Relaxed crystal structures

NiCr2S4 (C2/m), relaxed in r2SCAN:
{"group": "C2/m", "cell": {"a": 12.534, "b": 3.443, "c": 5.988, "beta": 117.87}, "sites": [["Ni", "2a", 0, 0, 0], ["Cr", "4i", 0.2628, 0, 0.2753], ["S", "4i", 0.1261, 0, 0.4488], ["S", "4i", 0.3682, 0, 0.0265]]}

Cr2VS4 (C2/m), relaxed in r2SCAN:
{"group": "C2/m", "cell": {"a": 12.825, "b": 3.415, "c": 6.046, "beta": 117.55}, "sites": [["V", "2a", 0, 0, 0], ["Cr", "4i", 0.2569, 0, 0.2723], ["S", "4i", 0.128, 0, 0.4556], ["S", "4i", 0.3661, 0, 0.0309]]}

Cs2FeCrS4 (C2), relaxed in r2SCAN:
{"group": "C2", "cell": {"a": 7.487, "b": 12.408, "c": 5.584, "beta": 111.46}, "sites": [["Fe", "2a", 0, 0, 0], ["Cr", "2b", 0, 0.0034, 0.5], ["Cs", "2a", 0, 0.3529, 0], ["Cs", "2b", 0, 0.6493, 0.5], ["S", "4c", 0.1779, 0.0998, 0.8337], ["S", "4c", 0.1776, 0.9037, 0.3476]]}

Cs2MnCrS4 (C2), relaxed in r2SCAN:
{"group": "C2", "cell": {"a": 7.576, "b": 12.359, "c": 5.71, "beta": 111.7}, "sites": [["Mn", "2a", 0, 0, 0], ["Cr", "2b", 0, 0.0052, 0.5], ["Cs", "2a", 0, 0.3548, 0], ["Cs", "2b", 0, 0.6491, 0.5], ["S", "4c", 0.1792, 0.103, 0.8182], ["S", "4c", 0.1809, 0.9039, 0.3678]]}

Cs2MnCrS4 (C2), relaxed in r2SCAN:
{"group": "C2", "cell": {"a": 7.502, "b": 12.304, "c": 5.935, "beta": 112.68}, "sites": [["Mn", "2a", 0, 0, 0], ["Cr", "2b", 0, 0.008, 0.5], ["Cs", "2a", 0, 0.3576, 0], ["Cs", "2b", 0, 0.651, 0.5], ["S", "4c", 0.1782, 0.1039, 0.8231], ["S", "4c", 0.1812, 0.9067, 0.3644]]}

Rb2CoCrS4 (C2), relaxed in r2SCAN:
{"group": "C2", "cell": {"a": 7.254, "b": 11.748, "c": 5.39, "beta": 111.7}, "sites": [["Co", "2a", 0, 0, 0], ["Cr", "2b", 0, 0.0031, 0.5], ["Rb", "2a", 0, 0.3547, 0], ["Rb", "2b", 0, 0.6457, 0.5], ["S", "4c", 0.1888, 0.1032, 0.8394], ["S", "4c", 0.1886, 0.8998, 0.3547]]}

K2CoCrS4 (C2), relaxed in r2SCAN:
{"group": "C2", "cell": {"a": 7.066, "b": 11.286, "c": 5.352, "beta": 112.83}, "sites": [["Co", "2a", 0, 0, 0], ["Cr", "2b", 0, 0.0043, 0.5], ["K", "2a", 0, 0.3579, 0], ["K", "2b", 0, 0.6434, 0.5], ["S", "4c", 0.1961, 0.1081, 0.8471], ["S", "4c", 0.1954, 0.8959, 0.3622]]}

MnFeCrS4 (Imma), relaxed in r2SCAN:
{"group": "Imma", "cell": {"a": 7.068, "b": 7.081, "c": 10.009}, "sites": [["Fe", "4e", 0, 0.25, 0.8685], ["Cr", "4b", 0, 0, 0.5], ["Mn", "4c", 0.25, 0.25, 0.25], ["S", "8h", 0, 0.4922, 0.2599], ["S", "8i", 0.2669, 0.25, 1.0035]]}

MnFeCrS4 (Imma), relaxed in r2SCAN:
{"group": "Imma", "cell": {"a": 7.087, "b": 7.179, "c": 10.12}, "sites": [["Mn", "4e", 0, 0.25, 0.8706], ["Cr", "4b", 0, 0, 0.5], ["Fe", "4c", 0.25, 0.25, 0.25], ["S", "8h", 0, 0.4844, 0.261], ["S", "8i", 0.2697, 0.25, 0.0079]]}

Fe2CrS4 (Imma), relaxed in r2SCAN:
{"group": "Imma", "cell": {"a": 6.98, "b": 7.05, "c": 9.937}, "sites": [["Fe", "4e", 0, 0.25, 0.8691], ["Cr", "4b", 0, 0, 0.5], ["Fe", "4c", 0.25, 0.25, 0.25], ["S", "8h", 0, 0.4906, 0.2577], ["S", "8i", 0.2651, 0.25, 0.0066]]}

Rb2FeCrS4 (Fddd), relaxed in r2SCAN:
{"group": "Fddd", "origin": 1, "cell": {"a": 5.533, "b": 13.376, "c": 23.623}, "sites": [["Fe", "8a", 0, 0, 0], ["Cr", "8b", 0, 0, 0.5], ["Rb", "16g", 0, 0, 0.3224], ["S", "32h", 0.2584, 0.093, 0.0517]]}
